Relaxed crystal structures

BaHgSe2 (Pmc21), relaxed in r2SCAN:
{"group": "Pmc2_1", "cell": {"a": 4.429, "b": 15.246, "c": 7.655}, "sites": [["Hg", "2a", 0, 0.1398, 0.539], ["Hg", "2a", 0, 0.3476, 0.3596], ["Ba", "2b", 0.5, 0.0991, 0.0396], ["Ba", "2b", 0.5, 0.3977, 0.8824], ["Se", "2a", 0, 0.0147, 0.3109], ["Se", "2b", 0.5, 0.2184, 0.6421], ["Se", "2a", 0, 0.2667, 0.0797], ["Se", "2a", 0, 0.4645, 0.5844]]}

Hg5Ge2Se8 (P-4), relaxed in r2SCAN:
{"group": "P-4", "cell": {"a": 8.605, "c": 6.527}, "sites": [["Hg", "1a", 0, 0, 0], ["Hg", "4h", 0.1878, 0.4453, 0.7532], ["Ge", "2g", 0, 0.5, 0.2544], ["Se", "4h", 0.3592, 0.1722, 0.9643], ["Se", "4h", 0.2981, 0.8726, 0.5643]]}

Hg6Ge3Se11 (P1), relaxed in r2SCAN:
{"group": "P1", "cell": {"a": 8.747, "b": 8.348, "c": 9.472, "alpha": 61.06, "beta": 95.52, "gamma": 77.2}, "sites": [["Hg", "1a", 0, 0, 0], ["Hg", "1a", 0.2479, 0.4021, 0.5667], ["Hg", "1a", 0.4816, 0.4578, 0.8635], ["Hg", "1a", 0.4889, 0.1912, 0.3723], ["Hg", "1a", 0.5015, 0.9311, 0.8814], ["Hg", "1a", 0.5159, 0.6635, 0.3835], ["Ge", "1a", 0.8342, 0.6898, 0.7246], ["Ge", "1a", 0.1524, 0.9413, 0.533], ["Ge", "1a", 0.834, 0.4286, 0.1893], ["Se", "1a", 0.3068, 0.2274, 0.8763], ["Se", "1a", 0.7084, 0.4847, 0.685], ["Se", "1a", -0.0148, 0.7559, 0.5119], ["Se", "1a", 0.2959, 1.0003, 0.3232], ["Se", "1a", 0.6896, 0.2331, 0.1645], ["Se", "1a", 1.0063, 0.4938, 0.999], ["Se", "1a", 0.2786, 0.7774, 0.8194], ["Se", "1a", 0.696, 0.9963, 0.674], ["Se", "1a", -0.0121, 0.2473, 0.4748], ["Se", "1a", 0.3022, 0.5383, 0.2837], ["Se", "1a", 0.7177, 0.7223, 0.1754]]}

Hg6Ge3Se11 (P1), no spin, relaxed in r2SCAN:
{"group": "P1", "cell": {"a": 9.008, "b": 8.224, "c": 9.289, "alpha": 64.07, "beta": 97.98, "gamma": 77.76}, "sites": [["Hg", "1a", 0, 0, 0], ["Hg", "1a", 0.11, 0.414, 0.6126], ["Hg", "1a", 0.1098, 0.8935, 0.5984], ["Hg", "1a", 0.4177, 0.1189, 0.4837], ["Hg", "1a", 0.4567, 0.9053, 0.9527], ["Hg", "1a", 0.431, 0.6617, 0.4069], ["Ge", "1a", 0.7708, 0.647, 0.8115], ["Ge", "1a", 0.4466, 0.4261, 0.9489], ["Ge", "1a", 0.7785, 0.4162, 0.2684], ["Se", "1a", 0.2884, 0.2323, 0.9336], ["Se", "1a", 0.6108, 0.4654, 0.7611], ["Se", "1a", 0.8921, 0.7083, 0.5929], ["Se", "1a", 0.2391, -0.0166, 0.3546], ["Se", "1a", 0.6174, 0.234, 0.2248], ["Se", "1a", 0.945, 0.4709, 1.082], ["Se", "1a", 0.2681, 0.7014, 0.9247], ["Se", "1a", 0.6468, 0.9638, 0.7532], ["Se", "1a", 0.9085, 0.2233, 0.5537], ["Se", "1a", 0.247, 0.4712, 0.3764], ["Se", "1a", 0.6582, 0.7105, 0.255]]}

Hg5Ga2Ge2Se11 (P1), relaxed in r2SCAN:
{"group": "P1", "cell": {"a": 8.77, "b": 8.243, "c": 9.273, "alpha": 62.81, "beta": 109.43, "gamma": 104.57}, "sites": [["Hg", "1a", 0, 0, 0], ["Hg", "1a", 0.2105, 0.5222, 0.5397], ["Hg", "1a", 0.498, 0.6781, 0.8793], ["Hg", "1a", 0.4756, 0.4328, 0.3536], ["Hg", "1a", 0.5018, 0.9121, 0.3968], ["Ga", "1a", 0.5014, 0.208, 0.8716], ["Ga", "1a", 0.1612, 0.0209, 0.5444], ["Ge", "1a", 0.8367, 0.6058, 0.7319], ["Ge", "1a", 0.8362, 0.3541, 0.1923], ["Se", "1a", 0.3099, 0.3782, 0.8616], ["Se", "1a", 0.679, 0.3442, 0.6817], ["Se", "1a", 0.9885, 0.7417, 0.525], ["Se", "1a", 0.2891, 0.1422, 0.3205], ["Se", "1a", 0.6832, 0.0876, 0.152], ["Se", "1a", 0.0125, 0.4997, 1.0064], ["Se", "1a", 0.3266, 0.9394, 0.8326], ["Se", "1a", 0.7085, 0.8519, 0.6875], ["Se", "1a", 0.9755, 0.2353, 0.4835], ["Se", "1a", 0.299, 0.694, 0.2682], ["Se", "1a", 0.7106, 0.5813, 0.1857]]}

Hg5Ga2Ge2Se11 (P1), relaxed in r2SCAN:
{"group": "P1", "cell": {"a": 8.946, "b": 8.167, "c": 9.032, "alpha": 65.02, "beta": 95.59, "gamma": 75.67}, "sites": [["Hg", "1a", 0, 0, 0], ["Hg", "1a", 0.1676, 0.4428, 0.54], ["Hg", "1a", 0.172, 0.945, 0.5291], ["Hg", "1a", 0.4773, 0.45, 0.8676], ["Hg", "1a", 0.5012, 0.1925, 0.3676], ["Ga", "1a", 0.4803, 0.9286, 0.8722], ["Ga", "1a", 0.4983, 0.6929, 0.3694], ["Ge", "1a", 0.8163, 0.6881, 0.712], ["Ge", "1a", 0.8218, 0.4438, 0.1831], ["Se", "1a", 0.3176, 0.2206, 0.8559], ["Se", "1a", 0.6745, 0.5006, 0.6498], ["Se", "1a", 0.9539, 0.7685, 0.4975], ["Se", "1a", 0.3265, 1.0059, 0.2907], ["Se", "1a", 0.699, 0.2317, 0.1565], ["Se", "1a", 0.9868, 0.5038, 0.9861], ["Se", "1a", 0.2977, 0.7663, 0.8526], ["Se", "1a", 0.6698, 0.9871, 0.6946], ["Se", "1a", 0.9593, 0.2824, 0.4649], ["Se", "1a", 0.3273, 0.5371, 0.3045], ["Se", "1a", 0.6667, 0.7524, 0.1559]]}

Hg6Si3Se11 (P1), relaxed in r2SCAN:
{"group": "P1", "cell": {"a": 8.638, "b": 8.411, "c": 9.458, "alpha": 60.01, "beta": 109.27, "gamma": 104.54}, "sites": [["Hg", "1a", 0, 0, 0], ["Hg", "1a", 0.2443, 0.5459, 0.5396], ["Hg", "1a", 0.4825, 0.6647, 0.8699], ["Hg", "1a", 0.5052, 0.4556, 0.368], ["Hg", "1a", 0.5125, 0.2318, 0.856], ["Hg", "1a", 0.52, 0.9372, 0.3755], ["Si", "1a", 0.8495, 0.6283, 0.7236], ["Si", "1a", 0.1686, 0.0347, 0.534], ["Si", "1a", 0.847, 0.3598, 0.1827], ["Se", "1a", 0.2794, 0.3832, 0.8529], ["Se", "1a", 0.7316, 0.3812, 0.67], ["Se", "1a", 1.0018, 0.7766, 0.5188], ["Se", "1a", 0.3066, 0.1627, 0.3285], ["Se", "1a", 0.7195, 0.0997, 0.1625], ["Se", "1a", 0.0151, 0.5171, 0.9949], ["Se", "1a", 0.3128, 0.9421, 0.8064], ["Se", "1a", 0.7079, 0.8479, 0.6826], ["Se", "1a", 0.9992, 0.2536, 0.4642], ["Se", "1a", 0.3129, 0.7153, 0.2591], ["Se", "1a", 0.7169, 0.5748, 0.168]]}

Hg5Ga2Ge2Se11 (P1), relaxed in r2SCAN:
{"group": "P1", "cell": {"a": 8.787, "b": 8.193, "c": 9.421, "alpha": 59.86, "beta": 93.95, "gamma": 77.48}, "sites": [["Hg", "1a", 0, 0, 0], ["Hg", "1a", 0.1746, 0.4438, 0.4988], ["Hg", "1a", 0.4386, 0.4909, 0.7925], ["Hg", "1a", 0.4472, 0.9522, 0.8224], ["Hg", "1a", 0.4982, 0.6966, 0.3299], ["Ga", "1a", 0.4728, 0.2109, 0.3223], ["Ga", "1a", 0.127, 0.9784, 0.47], ["Ge", "1a", 0.8041, 0.7165, 0.6539], ["Ge", "1a", 0.7948, 0.4699, 0.1296], ["Se", "1a", 0.2645, 0.2579, 0.8161], ["Se", "1a", 0.681, 0.4945, 0.6359], ["Se", "1a", 0.9529, 0.7968, 0.4337], ["Se", "1a", 0.2993, 0.044, 0.2672], ["Se", "1a", 0.6408, 0.2693, 0.1138], ["Se", "1a", -0.0348, 0.5299, 0.9327], ["Se", "1a", 0.2365, 0.7997, 0.7639], ["Se", "1a", 0.6489, 0.0298, 0.6], ["Se", "1a", 0.9481, 0.2878, 0.4099], ["Se", "1a", 0.3081, 0.5314, 0.2448], ["Se", "1a", 0.6773, 0.7787, 0.0956]]}
